Relaxed structures from a DFT study of interstitial C near the interface of SiO2 on 4H-SiC(1-100)

They can include metastable forms and reference structures, such as a clean host or a free molecule. Learned potentials proposed many of the starting structures, and made any amorphous part.

A periodic cell (C81H4O69Si112, charge -2), relaxed in HSE06:
266
Lattice="12.3112 0 0 0 10.0772 0 -0.1149 0.7693 25.09" pbc="T T T"
Si 7.628 5.163 0.191
Si 4.529 5.274 0.18
C 7.771 7.068 0.206
C 1.494 7.178 0.248
C 4.612 7.188 0.162
H 3.04 10.019 0.178
Si 1.481 5.288 0.326
Si 10.749 5.138 0.367
C 10.747 7.03 0.378
C 6.077 4.571 1.05
Si 6.1 2.685 1.143
Si 3.03 2.778 1.122
C 9.152 4.533 1.134
Si 3.062 7.755 1.142
Si 6.171 7.764 1.065
Si 12.298 2.641 1.166
Si 9.186 2.688 1.238
C 12.303 4.528 1.18
C 3.038 4.672 1.186
Si 9.218 7.749 1.213
Si 12.284 7.752 1.197
C 3.047 9.622 1.201
C 6.172 9.648 1.167
C 9.195 9.645 1.192
C 12.238 9.631 1.203
Si 1.504 0.186 2.05
Si 4.596 0.195 2.03
C 1.534 2.079 2.023
C 4.553 2.094 1.996
Si 7.667 0.182 2.103
Si 10.726 0.178 2.108
C 7.632 2.078 2.068
C 10.747 2.072 2.071
Si 6.112 5.209 2.879
Si 9.18 5.202 2.926
C 3.057 7.129 2.919
C 6.153 7.108 2.853
C 12.288 7.092 2.946
Si 3.048 5.242 2.954
Si 12.284 5.191 2.957
C 9.21 7.098 2.954
Si 1.518 2.696 3.812
Si 4.572 2.7 3.795
Si 7.648 2.695 3.833
Si 10.745 2.692 3.837
C 1.514 4.586 3.836
C 4.588 4.591 3.799
C 7.642 4.584 3.799
C 10.729 4.58 3.814
Si 1.516 7.737 3.831
Si 4.606 7.743 3.788
Si 7.665 7.725 3.822
Si 10.75 7.721 3.847
C 1.503 9.624 3.817
C 4.597 9.631 3.8
C 7.668 9.613 3.848
C 10.738 9.61 3.854
Si 3.05 0.174 4.701
Si 6.122 0.177 4.715
Si 9.204 0.171 4.739
Si 12.285 0.173 4.727
C -0.02 2.07 4.692
C 3.048 2.07 4.682
C 6.104 2.07 4.683
C 9.198 2.067 4.695
Si 1.505 5.215 5.619
Si 4.588 5.216 5.585
Si 7.655 5.213 5.593
Si 10.735 5.211 5.603
C 1.511 7.108 5.6
C 4.598 7.112 5.562
C 7.664 7.105 5.587
C 10.746 7.102 5.606
Si -0.026 2.69 6.475
Si 3.043 2.693 6.462
Si 6.11 2.69 6.466
Si 9.204 2.689 6.475
C 3.052 4.585 6.48
C 6.114 4.579 6.459
C 9.2 4.58 6.471
C 12.269 4.582 6.488
Si -0.031 7.729 6.508
Si 3.058 7.73 6.48
Si 6.129 7.734 6.479
Si 9.205 7.73 6.497
C -0.028 9.616 6.487
C 3.047 9.617 6.465
C 6.125 9.621 6.474
C 9.21 9.616 6.494
C 1.514 2.065 7.337
C 4.566 2.067 7.329
C 7.655 2.066 7.312
C 10.752 2.07 7.333
Si 1.511 10.248 7.375
Si 4.582 10.25 7.36
Si 7.668 10.252 7.374
Si 10.75 10.251 7.394
Si 6.118 5.208 8.241
C 6.135 7.103 8.235
Si 3.051 5.211 8.277
Si 9.202 5.21 8.267
Si 12.256 5.207 8.287
C -0.038 7.1 8.277
C 3.06 7.104 8.251
C 9.207 7.103 8.257
Si 1.502 2.678 9.123
Si 4.564 2.69 9.11
Si 7.669 2.683 9.096
Si 10.742 2.686 9.127
C 1.493 4.571 9.129
C 7.651 4.578 9.088
Si 1.515 7.728 9.146
Si 4.613 7.724 9.141
C 1.506 9.613 9.142
C 4.587 9.609 9.112
C 7.677 9.617 9.129
C 4.595 4.58 9.152
C 10.719 4.584 9.194
Si 7.67 7.736 9.15
Si 10.727 7.726 9.187
C 10.754 9.61 9.156
C 6.098 2.064 9.897
C 9.209 2.063 9.915
C 3.028 2.046 10.006
C -0.017 2.073 9.983
Si 3.055 10.225 10.02
Si 6.133 10.265 9.989
Si -0.033 10.253 10.071
Si 9.218 10.273 10.05
Si 1.479 5.201 10.906
Si 7.644 5.204 10.858
C 1.524 7.097 10.907
C 4.648 7.092 10.914
C 7.671 7.106 10.914
Si 4.646 5.19 10.97
Si 10.693 5.206 11.035
C 10.711 7.103 10.981
Si 6.179 2.628 11.672
C 3.031 4.56 11.736
C 6.127 9.65 11.73
Si 9.215 2.593 11.764
Si 3.016 2.679 11.784
Si 12.196 2.664 11.791
C 6.195 4.535 11.836
C 9.095 4.494 11.794
Si -0.027 7.727 11.789
Si 3.102 7.684 11.767
Si 6.165 7.801 11.8
C 3.076 9.57 11.793
C 9.232 9.624 11.811
C -0.047 4.592 11.886
Si 9.17 7.786 11.855
C -0.011 9.58 11.859
C 7.665 2.01 12.41
C 10.729 2.003 12.533
C 4.581 2.077 12.568
Si 4.62 10.269 12.644
Si 7.675 10.349 12.607
C 1.463 2.024 12.67
Si 1.55 10.196 12.674
Si 10.75 10.317 12.741
O 8.654 4.729 13.177
O 3.247 6.901 13.217
O -0.014 7.036 13.279
Si 3.026 5.295 13.42
O 6.342 7.524 13.424
O 8.937 7.467 13.473
Si 7.069 4.423 13.566
Si 0.11 5.438 13.575
H 4.64 9.805 14.045
C 1.084 2.454 14.059
H 0.121 2.993 14.106
O 7.629 9.686 14.122
Si 4.804 2.932 14.155
O 1.598 5.127 14.156
O 1.726 9.634 14.187
O 4.128 4.452 14.254
Si 7.641 8.071 14.287
O 10.843 9.78 14.326
O 6.382 3.164 14.389
O 11.428 5.113 14.812
O 6.827 5.442 14.836
O 1.619 2.176 15.096
O 4.227 2.136 15.424
Si 1.751 8.997 15.656
O 2.799 7.752 15.751
O 7.667 7.866 15.909
Si 11.194 9.44 15.854
O 0.232 8.53 15.98
Si 6.156 5.267 16.303
Si 11.34 4.708 16.365
O 11.03 3.131 16.49
O 5.122 6.513 16.454
O 9.971 8.737 16.628
O 11.547 0.649 16.763
Si 4.17 2.916 16.834
Si 4.011 7.595 16.816
O 2.263 10.085 16.759
O 5.426 3.919 16.861
O 2.92 3.905 17.074
O 10.119 5.481 17.073
O 4.632 9.101 17.071
O 0.433 4.961 17.173
Si 8.512 8.391 17.206
O 7.403 5.263 17.303
Si 11.706 2.047 17.47
Si 3.586 10.218 17.683
Si 1.525 3.957 17.847
O 4.146 1.652 17.87
O 0.909 2.463 17.855
Si 8.795 5.567 17.991
O 7.78 9.666 17.97
O 3.292 7.178 18.218
O 8.672 7.176 18.316
O 10.984 2.106 18.92
O 8.906 4.411 19.156
O 3.234 9.678 19.182
O 1.851 4.398 19.375
Si 3.35 8.099 19.541
Si 8.014 10.235 19.494
O 9.577 9.817 19.657
O 7.888 1.821 19.779
O 4.808 7.83 20.177
Si 8.563 3.288 20.297
O 2.085 7.703 20.445
O 11.7 8.208 20.365
Si 11.269 2.192 20.505
O 7.009 9.356 20.482
Si 1.216 4.377 20.849
Si 10.671 9.414 20.763
O 0.186 3.134 20.961
O 0.422 5.787 21.047
O 11.524 0.687 21.067
O 9.904 2.834 21.089
Si 0.63 7.394 21.058
Si 6.111 8.108 21.076
O 6.932 6.713 21.249
O 7.776 4.211 21.422
O 2.421 4.156 21.949
O 9.693 8.99 21.971
Si 7.795 5.671 22.157
O 9.238 6.442 22.35
O 5.503 8.367 22.548
O 0.642 7.912 22.577
Si 9.383 7.897 23.081
O 2.942 8.98 23.139
Si 2.734 4.515 23.494
Si 4.479 8.936 23.633
O 7.316 5.482 23.709
Si 1.412 8.796 23.662
O 0.768 10.304 23.702
O 4.084 5.423 23.757
O 4.966 10.502 23.757
O 7.649 0.895 23.877
O 10.492 0.863 23.913
O 1.452 5.425 23.915
O 8.013 8.239 23.925
H 10.684 5.499 24.043
O 10.656 8.107 24.064
Si 11.981 1.031 24.583
Si 6.176 1.115 24.573
Si 9.07 1.2 24.623
O 2.856 3.266 24.562
O -0.095 2.648 24.773
O 5.965 2.722 24.752
O 9.079 2.82 24.825

A periodic cell (C81H4O69Si112, charge -3, net moment 1 μB), relaxed in HSE06:
266
Lattice="12.3112 0 0 0 10.0772 0 -0.1149 0.7693 25.09" pbc="T T T"
Si 4.489 5.28 0.219
Si 7.565 5.257 0.191
C 1.421 7.176 0.236
C 4.542 7.175 0.239
H 2.997 10.004 0.199
Si 10.666 5.15 0.324
Si 1.422 5.288 0.318
C 10.594 7.04 0.296
C 7.595 7.029 0.424
Si 6.047 2.684 1.148
Si 2.976 2.779 1.13
C 9.1 4.536 1.132
C 6.019 4.556 1.063
Si 6.122 7.72 1.144
Si 12.169 7.747 1.125
Si 9.127 2.699 1.229
Si 12.231 2.65 1.164
C 12.234 4.541 1.169
C 2.971 4.668 1.202
Si 2.994 7.746 1.152
Si 9.06 7.71 1.172
C 2.986 9.617 1.226
C 6.109 9.63 1.223
C 9.138 9.633 1.217
C 12.172 9.629 1.203
Si 1.438 0.182 2.046
Si 4.542 0.186 2.048
C 1.47 2.08 2.03
C 4.493 2.088 2.018
Si 7.613 0.175 2.113
Si 10.659 0.17 2.109
C 7.581 2.076 2.083
C 10.69 2.071 2.081
Si 6.057 5.22 2.877
Si 9.122 5.219 2.902
Si 12.218 5.195 2.94
C 2.983 7.127 2.946
C 12.209 7.095 2.915
Si 2.988 5.241 2.961
C 6.042 7.111 2.961
C 9.159 7.108 2.981
Si 1.46 2.697 3.811
Si 4.516 2.7 3.8
Si 7.599 2.7 3.829
Si 10.691 2.696 3.833
C 1.45 4.587 3.846
C 4.529 4.587 3.819
C 7.593 4.586 3.808
C 10.674 4.582 3.822
Si 1.439 7.734 3.814
Si 4.528 7.739 3.831
Si 7.604 7.715 3.829
Si 10.685 7.719 3.838
C 1.442 9.624 3.829
C 4.532 9.631 3.835
C 7.617 9.611 3.873
C 10.689 9.611 3.87
Si 2.99 0.173 4.707
Si 6.071 0.174 4.719
Si 9.153 0.168 4.74
Si 12.229 0.173 4.726
C 2.986 2.07 4.703
C 6.056 2.069 4.698
C 9.151 2.067 4.713
C 12.237 2.07 4.708
Si 1.454 5.213 5.617
Si 4.539 5.214 5.59
Si 7.613 5.213 5.586
Si 10.691 5.211 5.595
C 1.456 7.107 5.608
C 4.533 7.109 5.613
C 7.621 7.104 5.615
C 10.707 7.102 5.621
Si 2.995 2.691 6.47
Si 6.073 2.688 6.462
Si 9.166 2.688 6.476
Si 12.241 2.69 6.476
C 3.002 4.581 6.5
C 6.074 4.577 6.473
C 9.161 4.578 6.485
C 12.224 4.579 6.504
Si 3.002 7.726 6.495
Si 6.084 7.728 6.487
Si 9.165 7.724 6.497
Si 12.235 7.725 6.508
C 2.996 9.616 6.488
C 6.084 9.618 6.493
C 9.172 9.614 6.511
C 12.242 9.614 6.503
C 4.53 2.064 7.335
C 7.622 2.062 7.333
C 1.461 2.062 7.367
C 10.717 2.066 7.359
Si 1.465 10.245 7.382
Si 4.541 10.245 7.361
Si 7.631 10.246 7.375
Si 10.713 10.244 7.395
Si 6.088 5.204 8.241
Si 3.016 5.206 8.284
Si 9.171 5.206 8.266
Si 12.225 5.205 8.287
C 3.019 7.1 8.279
C 6.104 7.098 8.256
C 9.178 7.099 8.274
C 12.243 7.097 8.293
Si 1.467 2.674 9.139
Si 4.547 2.688 9.096
Si 7.642 2.679 9.101
Si 10.722 2.686 9.134
C 7.626 4.573 9.103
C 4.56 9.604 9.126
C 7.651 9.611 9.144
C 1.456 4.565 9.153
C 4.568 4.578 9.166
C 10.692 4.579 9.213
Si 1.48 7.722 9.159
Si 4.583 7.718 9.151
Si 7.641 7.728 9.155
Si 10.7 7.715 9.189
C 1.475 9.61 9.163
C 10.732 9.602 9.172
C 9.201 2.047 9.94
C 6.078 2.061 9.914
C 3.015 2.042 9.984
Si 3.033 10.221 10.022
Si 6.105 10.258 9.995
Si 9.193 10.25 10.044
C 12.255 2.064 10.057
Si 12.258 10.236 10.081
Si 1.462 5.203 10.918
Si 7.621 5.205 10.863
C 1.495 7.098 10.931
C 4.63 7.09 10.934
C 7.652 7.107 10.928
Si 4.629 5.192 10.976
Si 10.673 5.201 11.04
C 10.691 7.095 10.994
Si 6.162 2.629 11.684
Si 9.15 2.601 11.733
Si 3.04 2.686 11.728
C 3.012 4.566 11.746
C 6.111 9.646 11.743
Si 12.229 2.692 11.842
C 9.076 4.489 11.802
Si -0.053 7.712 11.808
Si 3.083 7.681 11.779
Si 6.148 7.794 11.821
C 3.061 9.565 11.802
C 9.23 9.626 11.823
C 6.183 4.536 11.852
C 12.247 4.592 11.921
Si 9.152 7.774 11.861
C -0.031 9.577 11.892
C 7.649 2 12.433
C 1.519 2.004 12.629
C 10.705 2.034 12.649
C 4.567 2.081 12.565
Si 7.654 10.336 12.619
Si 1.554 10.17 12.701
Si 4.605 10.272 12.654
Si 10.739 10.249 12.78
O 8.649 4.696 13.188
O 3.211 6.918 13.237
O -0.059 7.039 13.306
Si 3.004 5.306 13.436
O 6.34 7.516 13.444
O 8.934 7.464 13.478
Si 7.052 4.422 13.589
Si 0.087 5.445 13.613
H 10.622 2.449 13.66
C 1.584 2.465 14.015
O 7.63 9.675 14.128
H 4.632 9.821 14.058
Si 4.756 2.959 14.15
O 4.147 4.503 14.239
O 1.578 5.155 14.18
O 1.792 9.698 14.238
Si 7.642 8.058 14.315
O 6.341 3.159 14.382
O 10.854 9.828 14.365
O 11.395 5.064 14.814
O 0.833 2.338 14.918
O 6.886 5.427 14.866
O 4.124 2.174 15.401
Si 1.829 9.049 15.726
O 2.844 7.787 15.875
O 7.698 7.862 15.925
Si 11.227 9.432 15.897
O 0.299 8.588 15.985
Si 6.189 5.302 16.334
Si 11.296 4.684 16.384
O 5.188 6.573 16.398
O 10.955 3.112 16.498
O 10.048 8.596 16.567
O 11.468 0.634 16.839
Si 4.151 2.964 16.821
O 5.407 3.958 16.813
O 2.33 10.159 16.803
Si 4.127 7.662 16.888
O 2.882 3.94 16.98
O 4.713 9.197 17.016
O 10.082 5.472 17.065
O 0.392 4.945 17.178
Si 8.586 8.369 17.218
O 7.402 5.253 17.365
Si 11.684 2.062 17.483
O 0.922 2.447 17.739
Si 3.678 10.264 17.73
Si 1.518 3.949 17.814
O 4.18 1.727 17.867
O 7.987 9.707 17.928
Si 8.802 5.56 18.059
O 8.709 7.174 18.337
O 3.611 7.246 18.356
O 11.053 2.225 18.95
O 8.964 4.434 19.222
O 3.426 9.716 19.223
O 1.924 4.334 19.324
Si 8.242 10.237 19.485
O 9.839 9.847 19.588
O 8.079 1.822 19.71
Si 3.774 8.176 19.701
O -0.015 8.446 20.004
Si 8.643 3.259 20.342
O 5.234 8.059 20.269
O 7.253 9.422 20.439
Si 11.365 2.26 20.538
Si 11.069 9.41 20.546
O 2.523 7.712 20.624
Si 1.312 4.455 20.814
O 0.632 5.925 20.888
O 11.732 0.755 21.011
O 0.231 3.268 20.975
Si 0.961 7.519 20.951
O 9.992 2.835 21.148
O 6.913 6.501 21.221
Si 6.581 8.143 21.391
O 7.774 4.049 21.471
O 10.412 8.525 21.664
O 2.48 4.203 21.938
Si 7.803 5.543 22.174
O 9.306 6.208 22.273
O 0.701 7.974 22.48
O 7.926 8.379 22.501
O 5.484 8.246 22.645
Si 9.395 7.807 22.666
O 2.941 9.013 23.217
Si 2.725 4.532 23.505
O 7.334 5.424 23.738
Si 1.403 8.811 23.653
Si 4.492 8.884 23.681
O 0.721 10.306 23.717
O 4.057 5.436 23.794
O 4.945 10.465 23.785
O 7.606 0.848 23.916
O 10.441 0.85 23.905
O 1.416 5.416 23.908
H 10.651 5.46 24.022
O 10.274 8.152 24.013
Si 11.922 1.031 24.581
Si 6.14 1.068 24.613
Si 9.022 1.168 24.643
O 2.815 3.273 24.57
O 12.159 2.648 24.779
O 5.919 2.682 24.782
O 9.037 2.792 24.838

A periodic cell (C81H4O69Si112, charge -4), relaxed in HSE06:
266
Lattice="12.3112 0 0 0 10.0772 0 -0.1149 0.7693 25.09" pbc="T T T"
Si 4.48 5.283 0.22
Si 7.559 5.258 0.189
C 1.413 7.181 0.234
C 4.534 7.178 0.236
H 2.989 10.009 0.196
Si 10.659 5.154 0.324
Si 1.415 5.293 0.319
C 10.586 7.044 0.293
C 7.586 7.032 0.419
Si 6.039 2.688 1.147
Si 2.968 2.784 1.133
C 9.092 4.54 1.131
C 6.012 4.56 1.061
Si 6.114 7.722 1.143
Si 12.161 7.751 1.124
Si 9.119 2.703 1.226
Si 12.223 2.654 1.163
C 12.225 4.545 1.168
C 2.963 4.673 1.202
Si 9.051 7.713 1.17
Si 2.986 7.751 1.152
C 2.978 9.622 1.223
C 6.101 9.633 1.22
C 9.129 9.636 1.213
C 12.163 9.634 1.2
Si 1.429 0.186 2.047
Si 4.533 0.19 2.048
C 1.461 2.084 2.029
C 4.485 2.092 2.015
Si 7.605 0.18 2.112
Si 10.651 0.174 2.108
C 7.574 2.081 2.079
C 10.681 2.075 2.077
Si 6.048 5.224 2.878
Si 9.113 5.224 2.902
Si 12.208 5.2 2.94
C 2.973 7.133 2.943
C 12.2 7.1 2.911
Si 2.978 5.247 2.962
C 6.032 7.116 2.957
C 9.149 7.113 2.976
Si 1.449 2.703 3.812
Si 4.508 2.705 3.801
Si 7.591 2.706 3.828
Si 10.68 2.702 3.832
C 1.439 4.593 3.844
C 4.519 4.593 3.816
C 7.584 4.591 3.805
C 10.664 4.588 3.819
Si 1.429 7.739 3.814
Si 4.519 7.744 3.832
Si 7.594 7.721 3.829
Si 10.674 7.725 3.837
C 1.433 9.63 3.826
C 4.523 9.636 3.832
C 7.608 9.617 3.869
C 10.679 9.617 3.866
Si 2.98 0.179 4.708
Si 6.063 0.179 4.719
Si 9.145 0.174 4.742
Si 12.218 0.179 4.727
C 2.977 2.076 4.698
C 6.05 2.075 4.691
C 9.142 2.073 4.711
C 12.225 2.076 4.704
Si 1.442 5.219 5.618
Si 4.528 5.22 5.592
Si 7.603 5.219 5.587
Si 10.68 5.218 5.596
C 1.444 7.114 5.604
C 4.522 7.115 5.609
C 7.611 7.11 5.61
C 10.695 7.108 5.615
Si 2.984 2.697 6.47
Si 6.067 2.695 6.46
Si 9.157 2.695 6.481
Si 12.227 2.697 6.476
C 2.989 4.588 6.494
C 6.064 4.584 6.467
C 9.151 4.585 6.482
C 12.21 4.587 6.503
Si 2.99 7.734 6.496
Si 6.074 7.735 6.487
Si 9.154 7.731 6.498
Si 12.223 7.732 6.508
C 2.986 9.623 6.483
C 6.076 9.624 6.488
C 9.163 9.621 6.508
C 12.23 9.621 6.498
C 4.526 2.071 7.32
C 7.614 2.07 7.331
C 1.444 2.071 7.354
C 10.707 2.075 7.364
Si 1.453 10.255 7.382
Si 4.534 10.253 7.361
Si 7.622 10.254 7.378
Si 10.703 10.254 7.4
Si 6.075 5.21 8.242
C 6.094 7.105 8.249
Si 3 5.212 8.284
Si 9.158 5.213 8.27
Si 12.208 5.213 8.294
C 3.005 7.108 8.274
C 9.166 7.106 8.268
C 12.228 7.105 8.285
Si 1.449 2.683 9.133
Si 4.545 2.693 9.087
Si 7.631 2.686 9.108
C 1.439 4.575 9.149
C 7.613 4.581 9.097
Si 4.572 7.726 9.15
C 4.552 9.611 9.118
C 7.643 9.617 9.141
Si 10.715 2.694 9.153
C 4.552 4.584 9.152
C 10.675 4.588 9.218
Si 1.464 7.732 9.158
Si 7.629 7.734 9.156
Si 10.688 7.725 9.188
C 1.461 9.619 9.155
C 10.723 9.613 9.173
C 3.004 2.053 9.93
C 6.073 2.066 9.912
C 9.189 2.055 9.948
Si 3.021 10.235 10.013
Si 6.097 10.266 9.997
C 12.249 2.08 10.074
Si 9.184 10.259 10.051
Si 12.253 10.255 10.089
Si 1.444 5.212 10.924
Si 7.594 5.207 10.867
C 1.474 7.108 10.923
C 4.617 7.096 10.923
C 7.641 7.112 10.923
Si 4.604 5.195 10.971
C 10.677 7.106 10.983
Si 10.648 5.205 11.056
Si 6.125 2.627 11.709
Si 9.136 2.608 11.75
Si 3.014 2.677 11.679
C 2.994 4.578 11.747
C 6.107 9.644 11.741
C 6.147 4.54 11.821
C 9.038 4.491 11.818
Si 3.067 7.701 11.76
Si 12.242 7.737 11.802
Si 6.136 7.794 11.821
C 3.046 9.568 11.779
C 9.221 9.637 11.828
Si -0.047 2.696 11.903
C 12.227 4.606 11.925
Si 9.143 7.782 11.853
C -0.03 9.6 11.891
C 7.632 2.014 12.459
C 4.53 2.061 12.493
C 1.555 2.026 12.635
Si 4.585 10.282 12.626
Si 7.638 10.346 12.63
C 10.698 2.046 12.661
Si 1.565 10.225 12.705
Si 10.741 10.263 12.781
O 8.566 4.677 13.187
O 3.195 6.959 13.218
O 12.191 7.068 13.297
Si 2.978 5.35 13.446
O 6.34 7.504 13.443
O 8.938 7.458 13.466
Si 6.939 4.348 13.582
Si 0.058 5.475 13.602
H 10.608 2.451 13.676
C 2.122 2.567 13.998
H 4.613 9.826 14.03
Si 4.372 2.943 14.125
O 7.628 9.661 14.13
O 1.543 5.248 14.171
O 1.809 9.694 14.231
O 6.067 3.167 14.281
O 4.098 4.61 14.315
Si 7.647 8.044 14.305
O 10.875 9.83 14.368
O 11.38 5.083 14.813
O 6.884 5.363 14.869
O 1.396 2.549 14.964
O 4.207 2.099 15.51
Si 1.873 9.039 15.711
O 2.89 7.774 15.865
O 7.732 7.841 15.916
Si 11.272 9.416 15.886
O 0.341 8.566 15.976
Si 6.22 5.244 16.342
Si 11.371 4.663 16.372
O 11.058 3.081 16.452
O 5.225 6.524 16.451
O 10.084 8.593 16.566
O 11.535 0.609 16.839
O 2.373 10.129 16.812
Si 4.253 2.906 16.89
O 5.512 3.898 16.906
Si 4.153 7.618 16.9
O 3.012 3.921 17.09
O 0.484 4.915 17.136
O 10.179 5.424 17.125
O 4.749 9.146 17.066
Si 8.62 8.348 17.202
O 7.482 5.25 17.326
Si 11.759 2.043 17.468
O 0.987 2.423 17.767
Si 1.594 3.923 17.809
Si 3.71 10.228 17.753
O 8.006 9.681 17.919
O 4.243 1.672 17.955
Si 8.857 5.541 18.052
O 8.766 7.158 18.328
O 3.597 7.201 18.359
O 11.085 2.216 18.923
O 8.973 4.42 19.233
O 3.411 9.668 19.24
O 1.915 4.341 19.338
Si 8.24 10.216 19.472
O 9.839 9.838 19.59
O 8.076 1.802 19.705
Si 3.764 8.13 19.7
O -0.016 8.419 20.002
Si 8.648 3.238 20.335
O 5.226 8.018 20.272
O 7.246 9.398 20.422
Si 11.377 2.239 20.513
Si 11.073 9.393 20.536
O 2.52 7.662 20.637
Si 1.301 4.442 20.818
O 0.606 5.905 20.918
O 11.747 0.735 20.991
O 0.231 3.246 20.985
Si 0.954 7.495 20.957
O 9.999 2.798 21.128
O 6.912 6.481 21.227
Si 6.573 8.124 21.381
O 7.79 4.027 21.479
O 10.413 8.517 21.662
O 2.471 4.196 21.945
Si 7.808 5.525 22.174
O 9.307 6.2 22.273
O 0.696 7.974 22.481
O 7.922 8.37 22.49
O 5.483 8.246 22.643
Si 9.391 7.801 22.66
O 2.936 9.016 23.214
Si 2.716 4.533 23.507
O 7.336 5.415 23.739
Si 1.397 8.813 23.65
Si 4.488 8.884 23.677
O 0.714 10.309 23.715
O 4.049 5.438 23.795
O 4.941 10.466 23.78
O 7.599 0.851 23.913
O 10.434 0.853 23.903
O 1.409 5.419 23.91
H 10.644 5.465 24.022
O 10.264 8.152 24.009
Si 11.915 1.035 24.579
Si 6.132 1.07 24.612
Si 9.015 1.171 24.641
O 2.808 3.275 24.572
O 5.911 2.684 24.779
O 12.152 2.652 24.776
O 9.03 2.796 24.834
